Relaxed surfaces of Au2Al (I4/mmm)

Miller indices refer to the conventional cell with roughly a = 3.3 Å, c = 8.8 Å. A slab's termination, or an adsorbate's site, needn't be the most stable one. Unless it was free, the lattice is the bulk crystal's, which may come from another functional.

A (110) slab with O added as an adsorbate (12 Al, 24 Au and 1 O atoms), relaxed in RPBE with the first 18 atoms held:
37
Lattice="-7.1901 4.5018 0 -7.1901 -4.5018 0 0 0 21.4101" pbc="T T F"
Au -11.983 -1.41 5.782
Au -7.19 -1.41 5.782
Au -2.397 -1.41 5.782
Au -11.983 1.41 5.782
Au -7.19 1.41 5.782
Au -2.397 1.41 5.782
Al -9.587 0 5.861
Al -4.793 0 5.861
Al 0 0 5.861
Au -7.19 -3.104 8.257
Au -9.587 -1.398 8.257
Au -4.793 -1.398 8.257
Al -11.983 0 8.257
Al -7.19 0 8.257
Al -2.397 0 8.257
Au -9.587 1.398 8.257
Au -4.793 1.398 8.257
Au -7.19 3.104 8.257
Au -6.82 -1.414 10.586
Au -2.625 -1.217 10.599
Au -7.5 1.375 10.616
Al -7.156 -4.427 10.691
Au -9.454 -2.937 10.697
Au -11.795 1.2 10.699
Au -4.933 2.935 10.719
Al -9.581 -0.29 10.798
Al -4.824 0.278 10.915
Al -7.185 -0.268 13.015
Au -9.421 1.246 13.005
Au -7.385 3.286 12.981
Al -2.345 0.225 13.06
Au -4.446 -1.392 13.228
Au -7.011 -2.923 13.281
Al -11.948 0.352 13.349
Au -5.221 1.334 13.368
Au -9.466 -1.604 13.477
O -11.634 -1.164 14.158

A (110) slab with O added as an adsorbate (12 Al, 24 Au and 1 O atoms), relaxed in RPBE with the first 18 atoms held:
37
Lattice="-7.1901 4.5018 0 -7.1901 -4.5018 0 0 0 21.4101" pbc="T T F"
Au -11.983 -1.41 5.782
Au -7.19 -1.41 5.782
Au -2.397 -1.41 5.782
Au -11.983 1.41 5.782
Au -7.19 1.41 5.782
Au -2.397 1.41 5.782
Al -9.587 0 5.861
Al -4.793 0 5.861
Al 0 0 5.861
Au -7.19 -3.104 8.257
Au -9.587 -1.398 8.257
Au -4.793 -1.398 8.257
Al -11.983 0 8.257
Al -7.19 0 8.257
Al -2.397 0 8.257
Au -9.587 1.398 8.257
Au -4.793 1.398 8.257
Au -7.19 3.104 8.257
Au -11.989 -1.392 10.592
Au -7.214 -1.406 10.639
Au -11.989 1.392 10.592
Au -7.214 1.406 10.639
Au -2.405 -1.391 10.716
Al -9.591 0 10.673
Al -4.827 0 10.654
Al -0.025 0 10.721
Au -2.405 1.391 10.716
Al -12.163 0 13.035
Al -7.388 0 13.025
Au -9.812 -1.393 13.092
Au -5.005 -1.435 13.103
Al -2.862 0 13.096
Au -9.812 1.393 13.092
Au -5.005 1.435 13.103
Au -7.283 -2.967 13.182
Au -7.283 2.967 13.182
O -1.481 0 14.157

A (110) slab (12 Al and 24 Au atoms), relaxed in RPBE with the first 18 atoms held:
36
Lattice="-7.1901 4.5018 0 -7.1901 -4.5018 0 0 0 21.4101" pbc="T T F"
Au -11.983 -1.41 5.782
Au -7.19 -1.41 5.782
Au -2.397 -1.41 5.782
Au -11.983 1.41 5.782
Au -7.19 1.41 5.782
Au -2.397 1.41 5.782
Al -9.587 0 5.861
Al -4.793 0 5.861
Al 0 0 5.861
Au -7.19 -3.104 8.257
Au -9.587 -1.398 8.257
Au -4.793 -1.398 8.257
Al -11.983 0 8.257
Al -7.19 0 8.257
Al -2.397 0 8.257
Au -9.587 1.398 8.257
Au -4.793 1.398 8.257
Au -7.19 3.104 8.257
Au -7.138 -1.549 10.641
Au -7.239 1.243 10.644
Au -11.727 1.441 10.613
Au -2.592 1.492 10.626
Au -12.23 -1.335 10.657
Au -2.189 -1.287 10.657
Al -7.185 -4.246 10.774
Al -9.59 -0.218 10.772
Al -4.781 -0.138 10.755
Al -11.97 0.149 13.035
Al -2.395 0.181 13.048
Au -7.207 3.284 13.045
Al -7.184 -0.266 13.065
Au -9.339 1.253 13.056
Au -5.053 1.279 13.071
Au -9.834 -1.557 13.242
Au -4.509 -1.525 13.19
Au -7.16 -2.897 13.32
